Relaxed surfaces of Ca4Ir7As6 (Im-3m)

Miller indices refer to the conventional cell with roughly a = 8.4 Å. A slab's termination, or an adsorbate's site, needn't be the most stable one. Unless it was free, the lattice is the bulk crystal's, which may come from another functional.

A (111) slab (30 As, 20 Ca and 35 Ir atoms), relaxed in r2SCAN with the first 31 atoms held:
85
Lattice="11.7965 0 0 5.8983 10.2161 0 0 0 26.1991" pbc="T T F"
Ir 0 0 11.465
As 5.898 1.217 12.326
As 4.003 4.499 12.326
As 7.793 4.499 12.326
Ca 2.949 1.703 12.669
Ca 8.847 1.703 12.669
Ir 10.322 4.257 12.669
Ir 13.271 4.257 12.669
Ca 5.898 6.811 12.669
Ir 8.847 6.811 12.669
Ca 11.797 6.811 12.669
Ir 14.746 6.811 12.669
Ir 10.322 9.365 12.669
Ir 13.271 9.365 12.669
As 11.797 2.188 13.013
As 7.793 9.122 13.013
As 15.8 9.122 13.013
Ir 5.898 3.405 13.873
As 11.797 4.623 14.734
As 9.901 7.905 14.734
As 13.692 7.905 14.734
Ca 0 0 15.077
Ir 2.949 0 15.077
Ca 5.898 0 15.077
Ir 8.847 0 15.077
Ir 1.475 2.554 15.077
Ir 10.322 2.554 15.077
Ca 2.949 5.108 15.077
Ca 8.847 5.108 15.077
Ir 4.424 7.662 15.077
Ir 7.373 7.662 15.077
Ca 0 0 7.138
As 11.797 4.441 7.462
As 9.745 7.995 7.462
As 13.848 7.995 7.462
Ca 8.886 5.13 7.756
Ca 14.707 5.13 7.756
Ca 11.797 10.172 7.756
Ir 10.417 2.521 8.035
Ir 13.176 2.521 8.035
Ir 7.392 7.761 8.035
Ir 16.202 7.761 8.035
Ir 8.771 10.15 8.035
Ir 14.822 10.15 8.035
As 3.865 2.231 8.079
As 7.932 2.231 8.079
As 5.898 5.754 8.079
Ir 11.797 6.811 9.218
As 1.843 1.064 9.951
As 9.953 1.064 9.951
Ca 5.898 3.405 10.012
As 5.898 8.088 9.951
Ir 4.414 0.87 10.262
Ir 7.383 0.87 10.262
Ir 2.96 3.388 10.262
Ir 8.836 3.388 10.262
Ca 11.797 3.478 10.306
Ir 4.445 5.959 10.262
Ir 7.352 5.959 10.262
Ca 8.91 8.477 10.306
Ca 14.683 8.477 10.306
As 9.89 5.71 10.608
As 13.703 5.71 10.608
As 11.797 9.013 10.608
As 4.044 2.335 15.415
As 7.752 2.335 15.415
As 5.898 5.546 15.415
Ir 11.797 6.811 16.145
As 1.989 1.148 17.246
As 9.807 1.148 17.246
As 5.898 7.919 17.246
Ir 4.505 0.882 17.337
Ir 7.291 0.882 17.337
Ir 3.016 3.461 17.337
Ir 8.78 3.461 17.337
Ir 4.409 5.873 17.337
Ir 7.387 5.873 17.337
Ca 11.797 3.444 17.626
Ca 8.881 8.494 17.626
Ca 14.712 8.494 17.626
Ir 0 0 17.91
As 9.753 5.631 17.888
As 13.84 5.631 17.888
As 11.797 9.171 17.888
Ca 5.898 3.405 18.234

A (211) slab (24 As, 16 Ca and 28 Ir atoms), relaxed in r2SCAN:
68
Lattice="7.2239 0 0 0 11.7965 0 0 0 28.6414" pbc="T T F"
Ca 3.545 3.016 7.539
As 4.111 5.944 7.92
As 6.343 1.99 8.132
As 6.241 9.803 8.254
Ir 5.99 4.353 8.559
Ir 5.943 7.461 8.61
Ca 1.247 5.947 8.686
Ca 1.101 11.779 9.038
Ir 1.098 2.961 9.216
Ir 1.01 8.856 9.323
Ir 4.955 0.011 9.493
Ir 3.55 7.364 10.047
Ir 3.57 4.448 10.051
As 3.229 9.877 10.117
As 3.248 1.859 10.233
As 5.688 5.885 10.471
Ca 5.98 2.895 10.97
Ca 5.959 8.87 11.043
As 6.43 11.789 11.444
As 1.546 4.032 11.474
As 1.546 7.75 11.502
Ir 1.254 1.451 11.743
Ir 1.26 10.334 11.755
Ca 3.665 11.771 12.503
Ir 3.592 2.951 12.6
Ca 3.612 5.904 12.59
Ir 3.562 8.839 12.626
Ir 7.215 5.9 12.66
Ir 6.046 1.457 13.49
Ir 6.032 10.333 13.523
As 5.684 4.012 13.742
As 5.663 7.777 13.771
As 0.904 11.781 13.823
Ca 1.213 2.939 14.31
Ca 1.195 8.837 14.331
As 1.504 5.882 14.818
As 3.969 1.879 14.87
As 3.948 9.91 14.9
Ir 3.599 4.435 15.118
Ir 3.586 7.355 15.151
Ir 2.417 0.002 15.982
Ir 6.07 2.941 16.016
Ir 6.04 8.849 16.042
Ca 6.02 0.006 16.052
Ca 5.966 5.872 16.139
Ir 1.148 4.436 16.886
Ir 1.154 7.349 16.899
As 0.862 1.852 17.139
As 3.202 5.891 17.197
As 0.862 9.93 17.167
Ca 3.673 2.971 17.599
Ca 3.652 8.793 17.671
As 3.944 11.784 18.171
As 6.384 7.757 18.409
As 6.403 3.978 18.525
Ir 6.082 1.466 18.595
Ir 6.062 10.346 18.59
Ir 4.677 5.91 19.149
Ir 1.398 2.958 19.319
Ir 1.31 8.859 19.425
Ca 1.307 5.881 19.604
Ca 1.161 0.049 19.956
Ir 3.688 1.563 20.031
Ir 3.641 10.251 20.082
As 3.391 3.905 20.388
As 3.289 7.888 20.509
As 5.521 0.046 20.721
Ca 6.086 8.914 21.103

A (110) slab (12 As, 8 Ca and 14 Ir atoms), relaxed in r2SCAN with the first 15 atoms held:
34
Lattice="7.2239 0 0 -2.408 6.8107 0 0 0 25.342" pbc="T T F"
Ir 3.612 0 10.459
Ca 1.204 1.703 10.459
Ir -1.204 3.405 10.459
Ca 3.612 5.108 10.459
As 5.677 1.094 11.513
As -0.861 5.717 11.513
Ir 3.612 2.554 11.934
Ir 1.204 4.257 11.934
Ir 0 0 13.408
Ca 3.612 0 13.408
As 1.547 2.188 13.408
Ca -1.204 3.405 13.408
As 3.269 4.623 13.408
Ir 3.612 2.554 14.883
Ir 1.204 4.257 14.883
Ca 3.612 0 7.463
Ca -1.204 3.405 7.463
As 0.95 1.343 7.572
As 3.866 5.468 7.572
Ir 2.408 3.405 8.079
Ir 6.045 0.833 8.93
Ir -1.229 5.977 8.93
As 4.017 2.267 9.421
As 0.799 4.543 9.421
As 5.714 1.067 15.224
As -0.898 5.743 15.224
Ir 3.612 0 16.267
Ir -1.204 3.405 16.267
Ca 1.398 1.977 16.779
Ca 3.418 4.833 16.779
Ir 6.209 0.718 17.493
As 4.193 2.143 17.522
As 0.623 4.668 17.522
Ir -1.393 6.093 17.493

A (321) slab (30 As, 20 Ca and 35 Ir atoms), relaxed in r2SCAN with the first 33 atoms held:
85
Lattice="7.2239 0 0 -2.408 18.0195 0 0 0 26.9635" pbc="T T F"
As 6.363 0.781 11.333
Ir 1.204 9.332 11.492
Ir -1.204 13.836 11.492
Ir 6.02 3.218 12.049
As 3.955 4.735 11.969
Ca 3.612 7.723 12.049
Ir 1.204 12.227 12.049
Ca -1.204 16.732 12.049
Ir 2.408 16.732 12.049
As 3.269 10.71 12.13
Ir 1.204 1.609 12.607
Ir 6.02 6.114 12.607
As -0.861 8.643 12.846
As 0.861 14.665 12.765
Ca 1.204 4.505 13.164
Ca 3.612 13.515 13.164
As 3.269 0.367 13.482
As -0.861 12.365 13.562
Ir 3.612 2.896 13.721
Ir 1.204 7.401 13.721
As 3.955 16.319 14.198
Ca 6.02 1.287 14.279
Ir 3.612 5.792 14.279
Ca 1.204 10.297 14.279
Ir 4.816 10.297 14.279
Ir -1.204 14.802 14.279
As 5.677 4.275 14.359
Ir 1.204 13.193 14.836
Ir -1.204 17.698 14.836
As 3.269 8.229 14.995
As 1.547 2.207 15.075
Ca 6.02 7.079 15.393
Ca 1.204 16.089 15.393
As -0.666 17.597 7.455
Ca 1.18 2.638 7.657
Ir 1.379 16.177 7.923
Ca 3.763 17.672 8.085
Ir 3.549 1.047 8.346
As 3.963 3.414 8.37
Ir 3.417 14.822 8.428
Ca 1.153 8.26 8.753
As 5.412 13.371 8.865
As 3.975 7.304 9.085
Ir 5.937 2.317 9.278
Ir -1.245 15.855 9.332
Ca 0.995 13.865 9.539
Ca 5.944 5.186 9.701
As 1.714 11.086 9.667
Ir 1.171 0.688 9.812
Ir 3.606 9.524 9.937
As 0.877 17.103 9.998
Ir 2.456 5.137 10.054
Ir 5.94 8.018 10.38
Ir 3.616 12.578 10.425
As 0.828 3.152 10.506
Ca -1.139 10.968 10.601
As 3.925 15.153 10.685
Ca 3.569 1.971 10.974
As 0.844 6.767 11.237
As 3.271 11.881 15.714
As 1.569 5.91 15.908
Ir 3.607 0.97 16.009
Ir 3.576 14.506 15.95
Ir -0.086 3.817 16.198
As -0.881 9.895 16.401
Ca -1.142 12.922 16.417
Ir 1.261 8.354 16.528
As -1.617 15.916 16.567
Ir 3.582 17.409 16.554
Ca 3.671 3.882 16.673
Ir 3.737 6.792 17
Ir 1.273 11.209 17.05
As 5.735 1.838 17.172
As 1.645 13.668 17.428
Ca 1.217 0.648 17.709
As 5.706 5.678 17.947
Ir 6.1 8.029 17.966
As 1.473 17.345 17.996
Ir 3.818 12.555 18.059
Ca 3.582 9.537 18.226
Ir -0.012 15.287 18.168
Ir -1.117 11.048 18.523
Ca 3.661 15.383 18.819
As 0.748 9.413 18.859
As -1.404 13.309 19.278

A (110) slab (24 As, 16 Ca and 28 Ir atoms), relaxed in r2SCAN:
68
Lattice="7.2239 0 0 -2.408 13.6214 0 0 0 26.8165" pbc="T T F"
Ca 3.544 0.1 7.547
Ca 1.209 3.449 7.466
As 6.314 1.277 7.595
As 3.396 5.522 7.702
Ir 4.776 3.352 8.094
Ir 1.068 0.91 8.994
Ir 1.401 5.86 9.068
Ir 3.672 7.444 9.109
Ir 3.6 12.968 9.068
As -0.794 4.659 9.328
As 5.532 9.033 9.268
As 1.72 11.349 9.284
As 3.165 2.263 9.447
Ca 1.14 8.604 10.087
Ca -1.134 11.791 10.117
Ca 5.959 1.797 10.494
Ir 1.176 3.411 10.497
Ir -1.17 6.835 10.475
Ir 3.619 10.214 10.481
Ir 1.166 13.588 10.477
Ca 3.667 5.038 10.574
As 1.519 1.039 11.532
As 0.853 5.771 11.541
As 3.931 7.947 11.513
As 3.285 12.504 11.503
Ir -1.21 9.362 11.904
Ir 1.202 11.054 11.905
Ir 3.567 2.495 11.977
Ir 6.078 4.286 11.973
As 5.677 2.189 13.408
Ca 1.208 3.402 13.408
As 3.974 4.585 13.408
Ir 2.393 6.823 13.408
Ca 5.96 6.854 13.408
As 0.853 8.984 13.408
Ca 3.611 10.231 13.408
As -0.861 11.425 13.408
Ir -2.4 13.601 13.408
Ca 1.235 13.558 13.408
Ir 3.567 2.495 14.839
Ir 6.078 4.286 14.844
Ir -1.21 9.362 14.912
Ir 1.202 11.054 14.911
As 1.519 1.039 15.285
As 0.853 5.771 15.275
As 3.931 7.947 15.303
As 3.285 12.504 15.314
Ca 3.667 5.038 16.242
Ca 5.959 1.797 16.322
Ir 1.176 3.411 16.32
Ir -1.17 6.835 16.342
Ir 3.619 10.214 16.336
Ir 1.166 13.588 16.339
Ca 1.14 8.604 16.73
Ca -1.134 11.791 16.699
As 3.165 2.263 17.37
As -0.794 4.659 17.489
As 5.532 9.033 17.548
As 1.72 11.349 17.532
Ir 1.401 5.86 17.749
Ir 3.672 7.444 17.707
Ir 3.6 12.968 17.749
Ir 1.068 0.91 17.823
Ir 4.776 3.352 18.722
As 3.396 5.522 19.115
As 6.314 1.277 19.222
Ca 3.544 0.1 19.27
Ca 1.209 3.449 19.35
